Relaxed structures: Fd-3m LuRh2(110) on F-43m DyNiSb(110)

2 cells of LuRh2(110) on 3 of DyNiSb(110), with [001] along [1-1-2]; the film is strained by +4.3% and +4.3% in the plane and −3.2% along its normal. The learned potential PET-MAD placed the film on the substrate, for up to three pairs of terminations. DFT then relaxed up to 6 Å on each side of the interface, with the rest of the substrate held and the rest of the film rigid, and the same atoms of each slab alone.

The interface (30 Dy, 20 Lu, 30 Ni, 40 Rh and 30 Sb atoms), relaxed in r2SCAN+rVV10:
150
Lattice="4.4503 6.2937 0 -8.9006 6.2937 0 0 0 46.08" pbc="T T F"
Sb -6.675 6.357 6.727
Sb -2.225 6.357 6.727
Sb 2.225 6.357 6.727
Dy -2.228 3.194 6.785
Dy 2.222 3.194 6.785
Dy -2.228 9.488 6.785
Ni -0.004 1.507 6.978
Ni -4.454 7.801 6.978
Ni -0.003 7.801 6.978
Sb -4.452 3.159 9.017
Sb -0.002 3.159 9.017
Ni -2.225 4.696 9.035
Ni 2.225 4.696 9.035
Dy -4.45 6.29 9.041
Dy 0 6.29 9.041
Sb -4.452 9.453 9.017
Ni -2.225 10.99 9.035
Dy -4.45 12.584 9.041
Ni 0 1.573 11.271
Dy -2.225 3.147 11.271
Dy 2.225 3.147 11.271
Sb -6.675 6.294 11.271
Sb -2.225 6.294 11.271
Sb 2.225 6.294 11.271
Ni -4.45 7.867 11.271
Ni 0 7.867 11.271
Dy -2.225 9.441 11.271
Dy 0 0 13.496
Sb -4.45 3.147 13.496
Sb 0 3.147 13.496
Ni -6.675 4.72 13.496
Ni -2.225 4.72 13.496
Ni 2.225 4.72 13.496
Dy -4.45 6.294 13.496
Dy 0 6.294 13.496
Sb -4.45 9.441 13.496
Ni 0 1.573 15.722
Dy -2.225 3.147 15.722
Dy 2.225 3.147 15.722
Sb -6.675 6.294 15.722
Sb -2.225 6.294 15.722
Sb 2.225 6.294 15.722
Ni -4.45 7.867 15.722
Ni 0 7.867 15.722
Dy -2.225 9.441 15.722
Dy 0 0 17.947
Sb -4.45 3.147 17.947
Sb 0 3.147 17.947
Ni -6.675 4.72 17.947
Ni -2.225 4.72 17.947
Ni 2.225 4.72 17.947
Dy -4.45 6.294 17.947
Dy 0 6.294 17.947
Sb -4.45 9.441 17.947
Ni 0 1.573 20.172
Dy -2.225 3.147 20.172
Dy 2.225 3.147 20.172
Sb -6.675 6.294 20.172
Sb -2.225 6.294 20.172
Sb 2.225 6.294 20.172
Ni -4.45 7.867 20.172
Ni 0 7.867 20.172
Dy -2.225 9.441 20.172
Sb -4.42 3.143 22.382
Sb -0.01 3.148 22.432
Ni -2.222 4.701 22.384
Ni 2.231 4.703 22.418
Dy -4.462 6.288 22.356
Dy 0.013 6.283 22.387
Dy 4.438 6.298 22.389
Sb -4.461 9.437 22.402
Ni -2.231 11.014 22.366
Sb -6.683 6.323 24.53
Sb -2.304 6.333 24.527
Ni 0.065 7.868 24.546
Ni -0.012 1.601 24.643
Sb 2.275 6.304 24.642
Ni -4.477 7.844 24.595
Dy -2.179 9.409 24.565
Dy -2.242 3.214 24.724
Dy 2.231 3.158 24.697
Ni -2.318 11.06 26.512
Dy -0.108 6.066 26.597
Sb -4.376 9.304 26.823
Dy -8.788 6.324 26.903
Sb 0.099 9.16 26.926
Sb -0.031 3.023 26.972
Ni 2.278 4.703 27.032
Dy -4.609 6.084 26.963
Ni -2.268 4.29 27.782
Rh -2.223 6.854 27.975
Rh -6.556 8.607 28.12
Rh 1.923 7.177 28.181
Rh -2.132 9.668 28.352
Rh -6.654 6.125 29.348
Rh 0.027 1.455 29.354
Rh -4.389 4.556 29.522
Lu 0.562 4.591 29.525
Lu -5.077 10.839 29.53
Lu -3.889 7.828 29.681
Lu -0.408 7.793 29.685
Rh -2.197 2.923 29.821
Rh -2.072 5.487 30.462
Rh 2.411 6.725 30.74
Rh -6.682 8.428 30.716
Rh -2.226 10.207 30.823
Lu -5.015 6.032 31.946
Lu -8.255 6.161 31.911
Lu -0.525 2.875 31.975
Rh 2.218 4.462 32.013
Rh 0.065 6.118 32.015
Rh -2.186 7.694 32.025
Rh -4.438 9.275 32.027
Lu -3.734 3.087 32.055
Rh -2.173 5.306 33.161
Rh -6.614 8.393 33.247
Rh 2.266 6.859 33.258
Rh -2.193 9.981 33.3
Rh 0.055 1.362 34.443
Rh -2.17 2.936 34.441
Rh -4.395 4.509 34.443
Lu 0.633 4.542 34.444
Rh -6.62 6.083 34.441
Lu -0.521 7.627 34.444
Lu -3.817 7.689 34.444
Lu -4.972 10.774 34.444
Rh -2.185 5.27 35.785
Rh 2.297 6.891 35.786
Rh -6.635 8.417 35.785
Rh -2.153 10.038 35.786
Lu -0.553 2.849 36.848
Lu -3.775 3.015 36.85
Lu -5.003 5.996 36.848
Lu -8.226 6.162 36.85
Rh 2.284 4.508 36.921
Rh 0.054 6.078 36.92
Rh -2.167 7.655 36.921
Rh -4.396 9.225 36.92
Rh -2.095 5.409 38.385
Rh 2.202 6.755 38.383
Rh -6.546 8.556 38.385
Rh -2.249 9.902 38.383
Rh 0.056 1.353 39.155
Rh -2.165 2.932 39.15
Rh -4.394 4.5 39.155
Rh -6.616 6.079 39.15
Lu -0.444 7.737 39.248
Lu -4.894 10.883 39.248
Lu 0.548 4.427 39.251
Lu -3.902 7.574 39.251

The strained slab of Fd-3m LuRh2(110) alone (20 Lu and 40 Rh atoms), relaxed in r2SCAN+rVV10:
60
Lattice="4.4503 6.2937 0 -8.9006 6.2937 0 0 0 24" pbc="T T F"
Rh 2.08 6.647 6.544
Rh -2.377 9.806 6.547
Rh -2.025 5.619 6.556
Rh -6.469 8.752 6.555
Lu 0.623 4.502 7.524
Lu -3.829 7.653 7.523
Lu -0.472 7.681 7.514
Lu -4.923 10.826 7.512
Rh 0.097 1.363 7.782
Rh -2.15 2.899 7.782
Rh -4.346 4.516 7.784
Rh -6.599 6.049 7.784
Rh -2.096 5.25 9.004
Rh 2.333 6.834 9.002
Rh -6.561 8.405 9.004
Rh -2.105 9.976 9.001
Lu -0.487 2.866 10.105
Lu -3.762 2.957 10.105
Lu -4.937 6.016 10.104
Lu -8.213 6.103 10.105
Rh 2.337 4.491 10.222
Rh 0.1 6.051 10.226
Rh -2.113 7.637 10.222
Rh -4.351 9.198 10.221
Rh -2.142 5.307 11.499
Rh 2.301 6.844 11.499
Rh -6.585 8.45 11.5
Rh -2.156 9.993 11.499
Rh 0.091 1.345 12.674
Rh -2.134 2.919 12.671
Rh -4.359 4.492 12.674
Lu 0.669 4.525 12.674
Rh -6.584 6.066 12.671
Lu -0.486 7.61 12.674
Lu -3.781 7.672 12.674
Lu -4.936 10.757 12.674
Rh -2.149 5.253 14.015
Rh 2.333 6.875 14.016
Rh -6.599 8.4 14.015
Rh -2.117 10.021 14.016
Lu -0.517 2.832 15.079
Lu -3.739 2.998 15.08
Lu -4.967 5.979 15.079
Lu -8.19 6.145 15.08
Rh 2.32 4.491 15.151
Rh 0.09 6.061 15.151
Rh -2.131 7.638 15.151
Rh -4.361 9.208 15.151
Rh -2.059 5.392 16.615
Rh 2.238 6.738 16.613
Rh -6.51 8.539 16.615
Rh -2.213 9.885 16.613
Rh 0.092 1.336 17.386
Rh -2.129 2.916 17.381
Rh -4.359 4.483 17.386
Rh -6.58 6.062 17.381
Lu 0.584 4.41 17.481
Lu -3.866 7.557 17.481
Lu -0.408 7.72 17.479
Lu -4.858 10.867 17.479

The interface (30 Dy, 20 Lu, 30 Ni, 40 Rh and 30 Sb atoms), relaxed in r2SCAN+rVV10:
150
Lattice="4.4503 6.2937 0 -8.9006 6.2937 0 0 0 48" pbc="T T F"
Dy -2.228 3.194 7.223
Dy 2.222 3.194 7.223
Sb -6.675 6.357 7.164
Sb -2.225 6.357 7.164
Sb 2.225 6.357 7.164
Dy -2.228 9.488 7.223
Ni -0.004 1.507 7.415
Ni -4.454 7.801 7.415
Ni -0.003 7.801 7.415
Sb -4.452 3.159 9.455
Sb -0.002 3.159 9.455
Ni -2.225 4.696 9.472
Ni 2.225 4.696 9.472
Dy -4.45 6.29 9.478
Dy 0 6.29 9.478
Sb -4.452 9.453 9.455
Ni -2.225 10.99 9.472
Dy -4.45 12.584 9.478
Ni 0 1.573 11.709
Dy -2.225 3.147 11.709
Dy 2.225 3.147 11.709
Sb -6.675 6.294 11.709
Sb -2.225 6.294 11.709
Sb 2.225 6.294 11.709
Ni -4.45 7.867 11.709
Ni 0 7.867 11.709
Dy -2.225 9.441 11.709
Dy 0 0 13.934
Sb -4.45 3.147 13.934
Sb 0 3.147 13.934
Ni -6.675 4.72 13.934
Ni -2.225 4.72 13.934
Ni 2.225 4.72 13.934
Dy -4.45 6.294 13.934
Dy 0 6.294 13.934
Sb -4.45 9.441 13.934
Ni 0 1.573 16.159
Dy -2.225 3.147 16.159
Dy 2.225 3.147 16.159
Sb -6.675 6.294 16.159
Sb -2.225 6.294 16.159
Sb 2.225 6.294 16.159
Ni -4.45 7.867 16.159
Ni 0 7.867 16.159
Dy -2.225 9.441 16.159
Dy 0 0 18.384
Sb -4.45 3.147 18.384
Sb 0 3.147 18.384
Ni -6.675 4.72 18.384
Ni -2.225 4.72 18.384
Ni 2.225 4.72 18.384
Dy -4.45 6.294 18.384
Dy 0 6.294 18.384
Sb -4.45 9.441 18.384
Ni 0 1.573 20.609
Dy -2.225 3.147 20.609
Dy 2.225 3.147 20.609
Sb -6.675 6.294 20.609
Sb -2.225 6.294 20.609
Sb 2.225 6.294 20.609
Ni -4.45 7.867 20.609
Ni 0 7.867 20.609
Dy -2.225 9.441 20.609
Ni -2.224 4.7 22.833
Ni 2.232 4.706 22.847
Dy -4.43 6.288 22.796
Dy 0.009 6.279 22.844
Dy 4.429 6.294 22.799
Sb -0.002 9.434 22.836
Ni -2.225 11 22.805
Sb -0.018 3.147 22.858
Sb -4.431 9.44 22.851
Sb -6.69 6.372 24.871
Ni 0.036 7.839 24.999
Ni -4.418 7.858 24.992
Ni -0.044 1.606 25.052
Dy -2.278 3.226 25.127
Dy 2.217 3.169 25.105
Sb 2.313 6.307 25.079
Sb -2.274 6.351 25.063
Dy -2.171 9.512 25.148
Dy 0.04 6.162 27.107
Sb -4.411 9.263 27.212
Sb -0.136 3.009 27.312
Dy -4.932 6.02 27.33
Dy -8.573 6.204 27.311
Ni 2.296 4.699 27.359
Sb 0.041 9.262 27.374
Rh -2.406 7.405 27.747
Ni -2.3 4.701 28.017
Rh -6.672 8.57 28.349
Ni -2.282 10.043 28.393
Rh -0.156 1.419 29.628
Rh -6.824 6.081 29.648
Rh -2.412 2.839 29.729
Rh -4.577 4.537 29.728
Lu -5.213 10.69 29.84
Lu 0.422 4.426 29.903
Lu -3.993 7.626 29.908
Lu -0.776 7.778 29.921
Rh -2.244 5.346 30.727
Rh 2.103 6.713 30.795
Rh -6.846 8.389 30.924
Rh -2.414 10.056 30.931
Lu -8.452 6.093 32.146
Lu -0.787 2.779 32.187
Lu -3.928 3.026 32.167
Lu -5.224 5.949 32.199
Rh -0.127 6.052 32.223
Rh -2.364 7.622 32.233
Rh -4.606 9.19 32.228
Rh 2.061 4.434 32.255
Rh -2.393 5.181 33.291
Rh 2.118 6.847 33.385
Rh -6.845 8.323 33.383
Rh -2.362 9.949 33.476
Rh -0.131 1.32 34.649
Rh -2.355 2.894 34.647
Rh -4.581 4.467 34.649
Lu 0.448 4.5 34.65
Rh -6.806 6.041 34.647
Lu -4.002 7.647 34.65
Lu -0.707 7.585 34.65
Lu -5.157 10.731 34.65
Rh -2.335 5.273 35.869
Rh -6.785 8.42 35.869
Rh 2.108 6.847 36.005
Rh -2.342 9.993 36.005
Lu -0.733 2.816 37.133
Lu -5.183 5.963 37.133
Lu -4.008 2.909 37.156
Rh 2.064 4.457 37.161
Rh -0.128 6.005 37.165
Lu -8.458 6.056 37.156
Rh -2.387 7.604 37.161
Rh -4.578 9.152 37.165
Rh -2.385 5.216 38.336
Rh -6.835 8.363 38.336
Rh 2.031 6.732 38.617
Rh -2.419 9.879 38.617
Rh -0.126 1.309 39.498
Rh -2.356 2.891 39.492
Rh -4.576 4.456 39.498
Rh -6.807 6.038 39.492
Lu -0.746 7.527 39.593
Lu -5.196 10.674 39.593
Lu 0.29 4.272 39.737
Lu -4.161 7.418 39.737
Rh -2.169 5.505 40.776
Rh -6.619 8.651 40.776

The strained slab of Fd-3m LuRh2(110) alone (20 Lu and 40 Rh atoms), relaxed in r2SCAN+rVV10:
60
Lattice="4.4503 6.2937 0 -8.9006 6.2937 0 0 0 25.6" pbc="T T F"
Rh -2.213 5.611 6.7
Rh -6.517 8.656 6.698
Lu -4.131 7.445 7.736
Lu 0.317 4.288 7.772
Lu -0.756 7.528 7.889
Lu -5.18 10.656 7.889
Rh -0.127 1.298 8.004
Rh -2.353 2.868 8.003
Rh -4.525 4.49 8.026
Rh -6.779 6.081 8.022
Rh 2.043 6.728 8.939
Rh -2.383 9.91 8.925
Rh -2.26 5.184 9.143
Rh -6.866 8.439 9.143
Lu -0.745 2.781 10.325
Lu -3.997 2.913 10.289
Rh 2.088 4.456 10.348
Lu -5.182 5.95 10.322
Lu -8.438 6.053 10.288
Rh -2.355 7.603 10.31
Rh -4.569 9.169 10.314
Rh -0.113 6.016 10.352
Rh 2.112 6.822 11.545
Rh -2.352 9.951 11.544
Rh -2.41 5.276 11.569
Rh -6.758 8.349 11.569
Rh -0.119 1.308 12.802
Rh -2.344 2.882 12.8
Rh -4.569 4.455 12.802
Lu 0.46 4.488 12.803
Rh -6.794 6.029 12.8
Lu -3.99 7.635 12.803
Lu -0.695 7.573 12.803
Lu -5.146 10.72 12.803
Rh -2.323 5.262 14.022
Rh -6.774 8.409 14.022
Rh 2.12 6.835 14.158
Rh -2.331 9.982 14.158
Lu -0.721 2.805 15.286
Lu -3.996 2.897 15.309
Rh 2.075 4.446 15.314
Lu -8.446 6.044 15.309
Lu -5.172 5.952 15.286
Rh -0.116 5.993 15.318
Rh -2.375 7.592 15.314
Rh -4.566 9.14 15.318
Rh -2.373 5.205 16.489
Rh -6.823 8.351 16.489
Rh 2.043 6.721 16.77
Rh -2.407 9.867 16.77
Rh -2.345 2.88 17.645
Rh -6.795 6.027 17.645
Rh -0.114 1.297 17.651
Rh -4.564 4.444 17.651
Lu -0.734 7.515 17.746
Lu -5.184 10.662 17.746
Lu 0.301 4.26 17.89
Lu -4.149 7.407 17.89
Rh -2.157 5.493 18.929
Rh -6.608 8.64 18.929

The interface (30 Dy, 20 Lu, 30 Ni, 40 Rh and 30 Sb atoms), relaxed in r2SCAN+rVV10:
150
Lattice="4.4503 6.2937 0 -8.9006 6.2937 0 0 0 48" pbc="T T F"
Dy -2.228 3.194 7.346
Dy 2.222 3.194 7.346
Sb -6.675 6.357 7.287
Sb -2.225 6.357 7.287
Sb 2.225 6.357 7.287
Dy -2.228 9.488 7.346
Ni -0.004 1.507 7.539
Ni -4.454 7.801 7.539
Ni -0.003 7.801 7.539
Sb -4.452 3.159 9.578
Sb -0.002 3.159 9.578
Ni -2.225 4.696 9.596
Ni 2.225 4.696 9.596
Dy -4.45 6.29 9.601
Dy 0 6.29 9.601
Sb -4.452 9.453 9.578
Ni -2.225 10.99 9.596
Dy -4.45 12.584 9.601
Ni 0 1.573 11.832
Dy -2.225 3.147 11.832
Dy 2.225 3.147 11.832
Sb -6.675 6.294 11.832
Sb -2.225 6.294 11.832
Sb 2.225 6.294 11.832
Ni -4.45 7.867 11.832
Ni 0 7.867 11.832
Dy -2.225 9.441 11.832
Dy 0 0 14.057
Sb -4.45 3.147 14.057
Sb 0 3.147 14.057
Ni -6.675 4.72 14.057
Ni -2.225 4.72 14.057
Ni 2.225 4.72 14.057
Dy -4.45 6.294 14.057
Dy 0 6.294 14.057
Sb -4.45 9.441 14.057
Ni 0 1.573 16.282
Dy -2.225 3.147 16.282
Dy 2.225 3.147 16.282
Sb -6.675 6.294 16.282
Sb -2.225 6.294 16.282
Sb 2.225 6.294 16.282
Ni -4.45 7.867 16.282
Ni 0 7.867 16.282
Dy -2.225 9.441 16.282
Dy 0 0 18.507
Sb -4.45 3.147 18.507
Sb 0 3.147 18.507
Ni -6.675 4.72 18.507
Ni -2.225 4.72 18.507
Ni 2.225 4.72 18.507
Dy -4.45 6.294 18.507
Dy 0 6.294 18.507
Sb -4.45 9.441 18.507
Ni 0 1.573 20.732
Dy -2.225 3.147 20.732
Dy 2.225 3.147 20.732
Sb -6.675 6.294 20.732
Sb -2.225 6.294 20.732
Sb 2.225 6.294 20.732
Ni -4.45 7.867 20.732
Ni 0 7.867 20.732
Dy -2.225 9.441 20.732
Sb 0.027 3.147 22.942
Ni -2.216 4.723 22.942
Dy -0.003 6.29 22.936
Ni -2.225 11.012 22.946
Ni 2.227 4.711 22.978
Dy -4.437 6.291 22.96
Sb -4.469 9.438 22.96
Sb -0.003 9.435 22.952
Dy -4.453 12.581 22.963
Ni 0.029 1.561 25.117
Dy -2.153 3.152 25.142
Ni -0.007 7.878 25.112
Sb -6.63 6.296 25.167
Sb -2.19 6.303 25.181
Sb 2.143 6.302 25.195
Ni -4.453 7.842 25.174
Dy -6.662 9.438 25.237
Dy -2.294 9.443 25.168
Sb -4.433 3.25 27.132
Dy -0.01 0.031 27.207
Ni -2.129 4.674 27.348
Ni -6.687 4.778 27.403
Ni 2.153 4.795 27.43
Sb 0.023 3.123 27.535
Dy -4.344 6.298 27.495
Dy -0.092 6.454 27.577
Sb -4.463 9.541 27.58
Rh -6.635 9.422 29.427
Lu -1.779 9.305 29.516
Lu -2.708 3.12 29.567
Rh -2.232 6.215 29.604
Rh -0.012 4.666 29.748
Rh -4.394 7.824 29.718
Lu 2.634 6.099 29.818
Lu -7.013 6.219 29.761
Rh -0.072 1.965 30.201
Rh -4.465 5.399 30.638
Rh 0.004 7.132 30.608
Rh -4.433 10.289 30.614
Rh -2.204 1.562 31.966
Lu -1.641 4.755 32.021
Lu -6.028 7.954 32.028
Rh 0.023 9.401 31.983
Rh -2.188 10.912 32.004
Rh -4.4 12.549 32.029
Lu 1.554 4.498 32.056
Lu -2.787 7.785 32.05
Rh 0.055 2.374 33.05
Rh -4.412 5.502 33.166
Rh 0.034 7.024 33.16
Rh -4.457 10.161 33.153
Lu -2.782 3.086 34.44
Rh 0.019 4.689 34.437
Lu -7.233 6.233 34.44
Rh -2.206 6.261 34.439
Lu 2.823 6.294 34.44
Rh -4.431 7.835 34.437
Rh -6.656 9.408 34.439
Lu -1.627 9.441 34.44
Rh 0.02 2.331 35.703
Rh -4.431 5.478 35.703
Rh 0.019 7.048 35.702
Rh -4.432 10.194 35.702
Lu -1.628 4.71 37.022
Lu 1.676 4.659 37.02
Lu -2.775 7.806 37.02
Rh 2.245 7.833 36.963
Lu -6.079 7.857 37.022
Rh 0.019 9.407 36.962
Rh -2.205 10.98 36.963
Rh -4.431 12.553 36.962
Rh 0.031 2.324 38.214
Rh -4.419 5.471 38.214
Rh 0.017 7.036 38.213
Rh -4.433 10.183 38.213
Rh 0.022 4.682 39.412
Rh -2.204 6.255 39.417
Rh -4.429 7.829 39.412
Rh -6.654 9.402 39.417
Lu -2.733 3.145 39.658
Lu 2.78 6.224 39.66
Lu -7.184 6.292 39.658
Lu -1.67 9.371 39.66
Rh 0.202 7.308 40.647
Rh -4.248 10.455 40.647
Rh -0.157 2.08 40.65
Rh -4.607 5.227 40.65

The strained slab of Fd-3m LuRh2(110) alone (20 Lu and 40 Rh atoms), relaxed in r2SCAN+rVV10:
60
Lattice="4.4503 6.2937 0 -8.9006 6.2937 0 0 0 25.6" pbc="T T F"
Lu -2.708 3.17 7.327
Lu 2.763 6.188 7.327
Lu -7.159 6.317 7.327
Lu -1.687 9.335 7.326
Rh 0.035 4.678 7.41
Rh -2.194 6.246 7.409
Rh -4.415 7.825 7.41
Rh -6.644 9.393 7.41
Rh -0.052 2.204 8.204
Rh -4.503 5.351 8.204
Rh 0.109 7.154 8.205
Rh -4.341 10.3 8.205
Rh 2.254 7.825 9.643
Rh 0.03 9.399 9.642
Rh -2.196 10.972 9.643
Rh -4.421 12.546 9.643
Lu 1.624 4.565 9.677
Lu -1.557 4.787 9.676
Lu -2.826 7.712 9.677
Lu -6.007 7.934 9.676
Rh 0.037 2.325 10.8
Rh -4.413 5.472 10.801
Rh 0.023 7.03 10.802
Rh -4.427 10.177 10.802
Lu -2.773 3.075 12.099
Rh 0.029 4.678 12.096
Lu -7.223 6.222 12.099
Rh -2.196 6.251 12.098
Lu 2.833 6.284 12.099
Rh -4.421 7.825 12.096
Rh -6.647 9.398 12.098
Lu -1.618 9.431 12.099
Rh 0.029 2.32 13.362
Rh -4.421 5.467 13.362
Rh 0.028 7.037 13.361
Rh -4.422 10.184 13.361
Rh 2.255 7.823 14.622
Rh 0.029 9.396 14.621
Rh -2.195 10.97 14.622
Rh -4.421 12.543 14.621
Lu 1.685 4.648 14.679
Lu -1.619 4.699 14.681
Lu -6.069 7.846 14.681
Lu -2.765 7.795 14.679
Rh 0.041 2.313 15.873
Rh -4.41 5.46 15.873
Rh 0.027 7.026 15.872
Rh -4.424 10.173 15.872
Rh 0.031 4.671 17.071
Rh -2.194 6.245 17.076
Rh -4.419 7.818 17.071
Rh -6.644 9.392 17.076
Lu -2.724 3.134 17.317
Lu 2.79 6.213 17.319
Lu -7.174 6.281 17.317
Lu -1.66 9.36 17.319
Rh -0.147 2.07 18.309
Rh -4.598 5.217 18.309
Rh 0.212 7.298 18.306
Rh -4.239 10.444 18.306
